Relaxed crystal structures

Co2(TeO3)Cl2 (P21/m), relaxed in r2SCAN+U+rVV10:
{"group": "P2_1/m", "cell": {"a": 5.077, "b": 6.699, "c": 8.072, "beta": 106.36}, "sites": [["Co", "2a", 0, 0, 0], ["Co", "2e", 0.255, 0.25, 0.7932], ["Te", "2e", 0.6023, 0.25, 0.2555], ["Cl", "2e", 0.1591, 0.25, 0.4924], ["Cl", "2e", 0.7435, 0.25, 0.7866], ["O", "2e", 0.2577, 0.25, 0.071], ["O", "4f", 0.244, 0.5408, 0.8409]]}

BaCoO3 (P63/mmc), relaxed in r2SCAN+U+rVV10:
{"group": "P6_3/mmc", "cell": {"a": 5.634, "c": 4.738}, "sites": [["Ba", "2d", "1/3", "2/3", 0.75], ["Co", "2a", 0, 0, 0], ["O", "6h", 0.1487, 0.2974, 0.25]]}

CsCoO2 (C2/c), relaxed in r2SCAN+U+rVV10:
{"group": "C2/c", "cell": {"a": 6.741, "b": 10.335, "c": 4.9, "beta": 112.77}, "sites": [["Cs", "4e", 0, 0.3477, 0.25], ["Co", "4e", 0, 0.9728, 0.25], ["O", "8f", 0.1682, 0.0895, 0.1052]]}

Cs3Co2(ClO4)Cl6 (Amm2), relaxed in r2SCAN+U+rVV10:
{"group": "Amm2", "cell": {"a": 7.421, "b": 17.992, "c": 5.957}, "sites": [["Cs", "4e", 0.5, 0.1472, 0.5], ["Cs", "2a", 0, 0, 0.9524], ["Co", "4d", 0, 0.25, 0.254], ["Cl", "8f", 0.2251, 0.1967, 0.0043], ["Cl", "4d", 0, 0.1392, 0.5042], ["Cl", "2b", 0.5, 0, 0.093], ["O", "4c", 0.3416, 0, 0.2373], ["O", "4e", 0.5, 0.0654, 0.9535]]}

Cs3Co2(ClO4)Cl6 (Cmm2), relaxed in r2SCAN+U+rVV10:
{"group": "Cmm2", "cell": {"a": 17.684, "b": 5.916, "c": 7.515}, "sites": [["Cs", "4d", 0.3577, 0, 0.474], ["Cs", "2a", 0, 0, 0.9386], ["Co", "4c", 0.25, 0.25, 0.9883], ["Cl", "4d", 0.1998, 0, 0.764], ["Cl", "4d", 0.1952, 0, 0.2123], ["Cl", "4d", 0.3641, 0, 0.9867], ["Cl", "2a", 0, 0, 0.4285], ["O", "4d", 0.0666, 0, 0.5408], ["O", "4e", 0, 0.2013, 0.3181]]}

K3CoO3Br (P63/m), relaxed in r2SCAN+U+rVV10:
{"group": "P6_3/m", "cell": {"a": 8.917, "c": 4.755}, "sites": [["K", "6h", 0.3603, 0.2958, 0.25], ["Co", "2b", 0, 0, 0], ["O", "6h", 0.8233, 0.8534, 0.25], ["Br", "2c", "1/3", "2/3", 0.25]]}

K3CoO3I (P63/m), relaxed in r2SCAN+U+rVV10:
{"group": "P6_3/m", "cell": {"a": 9.369, "c": 4.776}, "sites": [["K", "6h", 0.3439, 0.2805, 0.25], ["Co", "2b", 0, 0, 0], ["O", "6h", 0.8314, 0.8615, 0.25], ["I", "2c", "1/3", "2/3", 0.25]]}

Rb3CoO3I (P63/m), relaxed in r2SCAN+U+rVV10:
{"group": "P6_3/m", "cell": {"a": 9.801, "c": 4.822}, "sites": [["Rb", "6h", 0.3439, 0.284, 0.25], ["Co", "2b", 0, 0, 0], ["O", "6h", 0.84, 0.8669, 0.25], ["I", "2c", "1/3", "2/3", 0.25]]}

Cs3CoO3I (P-1), relaxed in r2SCAN+U+rVV10:
{"group": "P-1", "cell": {"a": 4.91, "b": 10.289, "c": 10.289, "alpha": 60.01, "beta": 89.94, "gamma": 89.91}, "sites": [["Cs", "2i", 0.2495, 0.9454, 0.7115], ["Cs", "2i", 0.2505, 0.3431, 0.9455], ["Cs", "2i", 0.2501, 0.7117, 0.3428], ["Co", "1a", 0, 0, 0], ["Co", "1d", 0.5, 0, 0], ["I", "2i", 0.25, 0.3334, 0.3335], ["O", "2i", 0.2395, 0.8506, 0.0225], ["O", "2i", 0.2503, 0.1269, 0.8505], ["O", "2i", 0.2601, 0.0228, 0.1268]]}

Cs3CoO3I (P21/m), relaxed in r2SCAN+U+rVV10:
{"group": "P2_1/m", "cell": {"a": 9.907, "b": 5.413, "c": 10.675, "beta": 121.47}, "sites": [["Cs", "2e", 0.7308, 0.25, 0.0583], ["Cs", "2e", 0.3802, 0.25, 0.3057], ["Cs", "2e", 0.9419, 0.25, 0.6478], ["Co", "2e", 0.0439, 0.25, 0.9966], ["O", "2e", 0.2182, 0.25, 0.9875], ["O", "4f", 0.0794, 0.0022, 0.1324], ["I", "2e", 0.3235, 0.25, 0.6501]]}

Cs3CoO3I (P21), relaxed in r2SCAN+U+rVV10:
{"group": "P2_1", "cell": {"a": 12.284, "b": 5.286, "c": 9.7, "beta": 123.16}, "sites": [["Cs", "2a", 0.3033, 0.4544, 0.889], ["Cs", "2a", 0.0923, 0.3961, 0.3483], ["Cs", "2a", 0.6691, 0.44, 0.7443], ["Co", "2a", 0.0674, 0.3661, 0.9696], ["O", "2a", 0.2273, 0.4479, 0.1243], ["O", "2a", 0.0383, 0.3978, 0.7722], ["O", "2a", 0.0505, 0.0364, 1.0083], ["I", "2a", 0.3814, 0.9456, 0.6775]]}

Cs5Co2O6Br2 (Pm), relaxed in r2SCAN+U+rVV10:
{"group": "Pm", "cell": {"a": 9.879, "b": 4.79, "c": 9.801, "beta": 118.34}, "sites": [["Cs", "1a", 0.359, 0, 0.302], ["Cs", "1a", 0.7472, 0, 0.0789], ["Cs", "1a", 0.9789, 0, 0.6079], ["Cs", "1b", 0.664, 0.5, 0.6831], ["Cs", "1b", 0.3381, 0.5, 0.93], ["Co", "2c", 0.024, 0.2507, -0.0242], ["O", "1a", 0.8723, 0, 0.8468], ["O", "1a", 0.1569, 0, 0.9532], ["O", "1a", 0.0433, 0, 0.1264], ["O", "1b", 0.1738, 0.5, 0.1038], ["O", "1b", 0.8926, 0.5, -0.0014], ["O", "1b", 1.0045, 0.5, 0.8201], ["Br", "1a", 0.3894, 0, 0.6871], ["Br", "1b", 0.6708, 0.5, 0.3223]]}

Cs3Co2(ClO4)Cl6 (Cmm2), relaxed in r2SCAN:
{"group": "Cmm2", "cell": {"a": 18.112, "b": 5.932, "c": 7.611}, "sites": [["Cs", "4d", 0.3561, 0, 0.474], ["Cs", "2a", 0, 0, 0.9485], ["Co", "4c", 0.25, 0.25, 0.9889], ["Cl", "4d", 0.2007, 0, 0.7696], ["Cl", "4d", 0.1968, 0, 0.2093], ["Cl", "4d", 0.3605, 0, 0.9882], ["Cl", "2a", 0, 0, 0.4387], ["O", "4d", 0.0651, 0, 0.5493], ["O", "4e", 0, 0.2005, 0.3294]]}
